Relaxed structures: Aea2 Si2CN4(100) on Fm-3m SnTe(100)

3 cells of Si2CN4(100) on 5 of SnTe(100), with [013] along [01-3]; the film is strained by +1.7% and −2.3% in the plane and −0.6% along its normal. The learned potential PET-MAD placed the film on the substrate, for up to three pairs of terminations. DFT then relaxed up to 6 Å on each side of the interface, with the rest of the substrate held and the rest of the film rigid, and the same atoms of each slab alone.

The strained slab of Aea2 Si2CN4(100) alone (21 C, 84 N and 42 Si atoms), relaxed in r2SCAN+rVV10:
147
Lattice="4.4811 8.9622 0 -8.9622 4.4811 0 0 0 30.72" pbc="T T F"
N -2.721 4.826 6.571
N -4.215 9.307 6.571
N 3.253 9.307 6.571
Si -1.3 1.862 7.103
N -0.052 2.951 7.098
C -6.321 3.183 7.141
C 1.148 3.183 7.141
Si -2.794 6.343 7.103
N -1.546 7.432 7.098
C -0.346 7.665 7.141
Si -4.288 10.824 7.103
N -3.04 11.913 7.098
N -5.166 3.481 7.177
N -6.66 7.962 7.177
N 0.808 7.962 7.177
Si -3.543 3.846 7.637
Si -5.037 8.327 7.637
Si 2.432 8.327 7.637
N -2.711 2.365 7.917
N -4.205 6.846 7.917
N 3.263 6.846 7.917
N -3.637 4.534 9.258
N -5.131 9.015 9.258
N 2.338 9.015 9.258
Si -3.021 1.514 9.41
Si -4.515 5.995 9.41
Si 2.954 5.995 9.41
N -6.178 5.751 9.673
N 1.29 5.751 9.673
N -0.203 10.232 9.673
C -7.293 5.328 9.883
C 0.176 5.327 9.883
C -1.318 9.809 9.883
N -8.426 4.955 10.08
N -0.957 4.955 10.079
N -2.451 9.436 10.08
Si -2.446 4.196 10.453
Si -3.94 8.677 10.453
Si 3.529 8.677 10.453
N -2.282 2.501 10.625
N -3.776 6.982 10.625
N -5.269 11.463 10.625
N -3.029 4.737 11.982
N -4.523 9.218 11.982
N 2.945 9.218 11.982
Si -1.715 1.943 12.15
Si -3.209 6.424 12.15
Si -4.703 10.905 12.15
N -0.174 2.57 12.53
N -1.668 7.051 12.53
N -3.162 11.532 12.53
C 0.908 3.084 12.67
C -0.586 7.565 12.67
C -2.079 12.046 12.67
N -5.488 3.636 12.8
N -6.982 8.117 12.8
N 0.487 8.117 12.8
Si -3.819 3.759 13.161
Si -5.312 8.24 13.161
Si 2.156 8.24 13.161
N -2.932 2.3 13.323
N -4.426 6.781 13.323
N 3.042 6.781 13.323
N -3.674 4.548 14.697
N -5.168 9.029 14.697
N 2.3 9.029 14.697
Si -4.57 6.002 14.863
Si 2.899 6.002 14.863
Si 1.405 10.483 14.863
N -6.243 5.898 15.217
N 1.226 5.898 15.217
N -0.268 10.379 15.217
C -7.309 5.344 15.36
C 0.159 5.344 15.36
C -1.335 9.825 15.36
N -8.397 4.845 15.5
N -0.929 4.845 15.5
N -2.422 9.326 15.5
Si -2.458 4.19 15.869
Si -3.952 8.671 15.869
Si 3.517 8.671 15.869
N -2.291 2.5 16.04
N -3.785 6.981 16.04
N -5.278 11.462 16.04
N -3.029 4.737 17.396
N -4.523 9.218 17.396
N 2.945 9.218 17.396
Si -1.715 1.943 17.564
Si -3.209 6.424 17.564
Si -4.703 10.905 17.564
N -0.174 2.57 17.944
N -1.668 7.051 17.944
N -3.162 11.532 17.944
C 0.908 3.084 18.084
C -0.586 7.565 18.084
C -2.079 12.046 18.084
N -5.488 3.636 18.215
N -6.982 8.117 18.215
N 0.487 8.117 18.215
Si -3.819 3.759 18.575
Si -5.312 8.24 18.575
Si 2.156 8.24 18.575
N -2.932 2.3 18.737
N -4.426 6.781 18.737
N 3.042 6.781 18.737
N -3.661 4.551 20.102
N -5.155 9.032 20.102
N 2.314 9.032 20.102
Si -4.55 6.004 20.276
Si 2.919 6.004 20.276
Si 1.425 10.485 20.276
N -6.199 5.761 20.662
N 1.269 5.761 20.662
N -0.225 10.242 20.662
C -7.318 5.341 20.838
C 0.151 5.341 20.838
C -1.343 9.822 20.838
N -8.455 4.987 21.033
N -0.986 4.987 21.033
N -2.48 9.468 21.033
Si -2.47 4.206 21.307
Si -3.964 8.687 21.307
Si 3.505 8.687 21.307
N -2.288 2.512 21.457
N -3.781 6.993 21.457
N -5.275 11.474 21.457
N -3.205 4.711 22.809
N -4.699 9.192 22.809
N 2.769 9.192 22.809
Si -1.948 1.909 23.083
Si -3.442 6.39 23.083
Si -4.935 10.871 23.083
N -0.418 2.584 23.524
N -1.912 7.065 23.524
N -3.405 11.546 23.524
C 0.68 3.038 23.556
Si -4.044 3.456 23.598
N -5.7 3.6 23.581
N 1.769 3.6 23.581
C -0.814 7.519 23.556
Si -5.538 7.937 23.598
Si 1.931 7.937 23.598
N 0.275 8.081 23.581
C -2.307 12 23.556
N -3.205 2.192 24.138
N -4.699 6.673 24.138
N 2.769 6.674 24.138
